Relaxed point defects in Zr2Si (I4/mcm)

Each is one defect in a periodic cell, named by the atoms that it adds and removes. Nearby atoms may have rearranged, and its site needn't be the most stable one. Unless it was free, the lattice is the bulk crystal's, which may come from another functional.

One interstitial S atom (SSi24Zr48), relaxed in r2SCAN with the lattice free:
73
Lattice="-6.6892 6.6892 0 6.6517 6.6517 0 0.0188 -6.6705 -15.9093" pbc="T T T"
Zr -1.054 -4.402 -15.882
Zr 1.064 -2.284 -15.882
Zr -2.3 -1.038 -15.874
Zr -4.379 1.041 -15.864
Zr 2.268 1.045 -15.88
Zr -1.067 2.27 -15.878
Zr 1.044 4.381 -15.878
Si -0.007 -0.006 -14.563
Si -3.338 3.336 -14.564
Si 3.319 3.321 -14.563
Si -0.022 6.652 -14.564
Zr 1.054 -4.392 -13.256
Zr 2.28 -1.068 -13.258
Zr 4.382 1.034 -13.258
Zr -1.05 -2.288 -13.244
Zr -4.39 -1.048 -13.239
Zr -2.29 1.052 -13.239
Zr 1.038 2.276 -13.25
Zr -1.063 4.377 -13.248
Si -0.003 -0.009 -11.925
Si -3.351 3.336 -11.934
Si 3.323 3.317 -11.925
Si -0.022 6.665 -11.934
Zr 1.053 -2.293 -10.614
Zr -2.289 -1.049 -10.597
Zr 2.281 1.033 -10.611
Zr -4.39 1.052 -10.612
Zr -1.064 2.28 -10.609
Zr 5.607 2.261 -10.614
Zr 1.034 4.377 -10.609
Zr -2.308 5.622 -10.626
Si -0.003 -0.006 -9.289
Si -3.348 3.336 -9.297
Si 3.32 3.317 -9.289
Si -0.022 6.662 -9.297
Zr 2.281 -1.067 -7.983
Zr 4.381 1.033 -7.983
Zr -2.288 1.053 -7.965
Zr 1.035 2.278 -7.967
Zr -1.069 4.383 -7.979
Zr 5.607 4.358 -7.975
Zr 2.261 5.602 -7.965
Zr 1.019 8.947 -7.973
Si -0.004 -0.018 -6.659
Si -3.351 3.34 -6.66
Si 3.332 3.317 -6.659
Si -0.026 6.665 -6.66
Zr 2.292 1.022 -5.359
Zr -1.072 2.269 -5.341
Zr -5.627 4.4 -5.345
Zr 1.045 4.386 -5.341
Zr -2.319 5.633 -5.349
Zr 2.25 7.716 -5.343
Zr -1.086 8.94 -5.345
Zr 4.41 5.555 -5.234
Si -3.372 3.397 -4.079
Si -0.083 6.686 -4.079
Si 0.088 0.01 -4.02
Si 3.304 3.226 -4.02
Zr -2.185 1.415 -2.657
Zr 1.034 2.28 -2.657
Zr -1.116 4.43 -2.657
Zr 1.899 5.499 -2.657
Zr -4.397 5.625 -2.657
S 4.22 5.746 -2.657
Zr -2.311 7.71 -2.657
Zr 1.122 8.844 -2.657
Zr -0.805 10.77 -2.657
Si 0.088 0.01 -1.294
Si 3.304 3.226 -1.294
Si -3.372 3.397 -1.234
Si -0.083 6.686 -1.234
Zr 4.41 5.555 -0.079
